Relaxed surfaces of FeGeSi30 (P1)

Miller indices refer to the conventional cell with roughly a = 8.6 Å, b = 9.4 Å, c = 9.4 Å, alpha = 70.5°, beta = 68.6°, gamma = 68.6°. A slab's termination, or an adsorbate's site, needn't be the most stable one. Unless it was free, the lattice is the bulk crystal's, which may come from another functional.

A (-111) slab (3 Fe, 3 Ge and 90 Si atoms), relaxed in r2SCAN+rVV10 with the first 36 atoms held:
96
Lattice="10.8446 0 0 5.4186 13.8259 0 0 0 26.9685" pbc="T T F"
Si 2.704 0.537 11.324
Si 8.154 0.535 11.325
Si 12.201 7.46 11.339
Si 6.697 7.379 11.389
Si 9.488 4.79 11.869
Si 4.127 4.858 11.917
Si 5.415 11.727 11.864
Si 10.85 11.7 11.875
Si 1.376 2.147 12.395
Si 6.796 2.126 12.407
Ge 8.116 9.032 12.407
Si 13.579 9.029 12.4
Fe 5.421 6.383 12.937
Si 10.856 6.384 12.937
Si 9.481 13.295 12.927
Si 14.902 13.311 12.941
Si 2.736 3.743 13.473
Si 8.118 3.749 13.46
Si 12.216 10.626 13.468
Si 6.772 10.675 13.479
Si 5.419 1.056 14.001
Si 10.853 1.083 13.988
Si 4.133 7.919 13.955
Si 9.512 7.978 14.022
Si 12.209 5.321 14.533
Si 6.72 5.372 14.468
Si 13.543 12.233 14.541
Si 8.149 12.252 14.549
Si 9.496 2.682 15.04
Si 4.08 2.665 15.064
Si 5.427 9.573 15.052
Si 10.859 9.592 15.083
Si 1.359 0.015 15.594
Si 2.73 6.916 15.579
Si 8.125 6.918 15.579
Si 12.118 13.761 15.644
Si 10.307 4.727 7.643
Si 5.917 5.754 7.567
Si 7.809 0.881 7.801
Si 7.452 7.514 7.948
Si 6.622 9.656 7.983
Si 11.777 10.07 8.1
Si 14.835 12.975 8.176
Si 8.605 3.021 8.256
Si 10.216 11.748 8.325
Fe 0.393 0.252 8.504
Si 5.64 0.113 8.648
Ge 2.014 1.964 8.575
Si 9.526 6.752 8.648
Si 4.449 6.678 9.023
Si 12.102 4.168 9.107
Si 8.081 11.157 9.146
Si 6.817 4.268 9.188
Si 13.539 11.247 9.169
Si 9.705 1.35 9.713
Si 4.102 1.589 9.702
Si 10.844 8.501 9.654
Si 5.409 8.647 9.751
Si 6.686 12.866 10.147
Si 2.654 5.77 10.248
Si 8.104 5.839 10.334
Si 12.221 12.779 10.35
Si 5.431 3.216 10.783
Si 10.812 3.161 10.835
Si 9.486 10.093 10.758
Si 4.013 10.17 10.806
Si 10.857 4.276 16.104
Si 14.834 11.128 16.115
Si 5.405 4.278 16.184
Si 9.682 11.434 16.232
Si 2.59 1.67 16.629
Ge 8.231 1.625 16.686
Si 12.214 8.455 16.652
Si 6.891 8.559 16.657
Si 9.481 5.846 17.237
Si 5.399 12.702 17.186
Si 3.969 5.835 17.308
Fe 11.157 12.785 17.363
Si 4.167 0.313 17.6
Si 6.566 2.979 17.833
Si 1.296 3.242 17.81
Si 13.57 10.022 17.772
Si 8.367 10.131 17.775
Si 5.164 7.755 17.984
Si 9.249 0.178 18.373
Si 8.547 3.992 18.392
Si 10.857 7.474 18.355
Si 6.218 10.84 18.355
Si 10.141 2.32 18.669
Si 11.592 11.003 18.678
Si 5.781 1.009 19.022
Si 2.789 4.676 19.046
Si 12.936 6.844 19.201
Si 4.482 9.467 19.306
Si 12.63 13.052 19.274
Si 9.943 9.381 19.445

A (210) slab (3 Fe, 3 Ge and 90 Si atoms), relaxed in r2SCAN+rVV10 with the first 36 atoms held:
96
Lattice="9.3939 0 0 -3.1332 17.2907 0 0 0 25.6634" pbc="T T F"
Si 3.874 3.189 10.699
Si 6.24 3.251 10.738
Si 3.915 7.08 10.998
Si 6.266 7.097 11
Si 6.251 10.915 11.254
Si 3.89 10.878 11.351
Si 3.917 14.775 11.496
Si 6.267 14.752 11.486
Si 0.018 1.283 11.719
Si 7.056 1.294 11.734
Si -0.003 5.107 11.96
Si 7.045 5.099 11.95
Si 0.024 8.946 12.225
Si 7.062 8.944 12.229
Si 0.008 12.756 12.464
Si 7.044 12.757 12.469
Si -2.346 16.594 12.714
Si -0.003 16.611 12.699
Si 3.114 3.117 12.942
Si 0.766 3.123 12.958
Si 0.775 6.952 13.198
Si 3.12 6.976 13.199
Si 0.881 10.784 13.446
Fe 3.129 10.776 13.455
Si 0.785 14.614 13.675
Si 3.13 14.586 13.691
Si 3.918 1.149 13.938
Si 6.266 1.135 13.954
Si 3.88 4.976 14.173
Ge 6.258 4.953 14.205
Si 6.25 8.82 14.43
Si 3.88 8.878 14.391
Si 3.873 12.544 14.627
Si 6.239 12.607 14.666
Si 3.914 16.435 14.925
Si 6.265 16.453 14.927
Si 0.564 15.094 6.94
Si 6.34 5.571 7.349
Si 2.761 15.084 7.713
Si 3.796 8.568 7.784
Si 3.595 12.879 7.777
Si 0.307 17.224 7.778
Si 4.335 6.286 8.158
Si 5.947 9.06 8.321
Si 3.77 17.074 8.33
Si 5.484 1.682 8.445
Si 0.168 7.327 8.441
Si 6.893 3.567 8.465
Si 5.774 13.113 8.496
Si 7.256 7.22 8.775
Si 6.037 17.048 8.798
Si -0.232 3.389 9.045
Si 6.9 11.108 8.957
Fe 3.379 1.515 9.141
Si -2.404 14.96 9.239
Si -0.175 11.045 9.26
Si -0.03 14.973 9.286
Si 1.109 1.513 9.505
Si 0.722 5.418 9.689
Si 3.062 5.197 9.761
Si 0.745 9.017 9.977
Si 3.105 9.074 10.012
Si 0.719 12.94 10.23
Ge 3.135 12.891 10.234
Si 0.668 16.983 10.434
Si 3.03 16.723 10.589
Si -0.029 2.971 15.097
Si 7.011 2.946 15.295
Si -0.021 6.744 15.469
Si 6.99 6.839 15.505
Si 7.07 10.619 15.66
Si 0.017 10.746 15.716
Si -0.079 14.268 15.897
Si -2.428 14.431 15.932
Si 0.778 1.053 16.148
Si 3.169 1.053 16.227
Si 0.878 8.677 16.343
Si 0.764 4.721 16.44
Si 3.159 4.71 16.455
Si 0.883 16.216 16.637
Si 3.176 8.74 16.686
Si 2.888 12.265 16.863
Si 4.568 2.843 17.017
Si 4.2 6.702 17.098
Si 3.143 16.092 17.149
Si 0.587 12.444 17.219
Si 5.783 11.385 17.429
Fe 6.654 2.858 17.495
Si 4.173 14.033 17.578
Si 6.353 7.194 17.821
Si 6.707 4.923 17.93
Si 8.866 1.649 18.07
Si 3.803 10.497 18.122
Si 6.777 0.819 18.155
Ge 6.401 13.643 18.232
Si -0.582 3.962 18.311
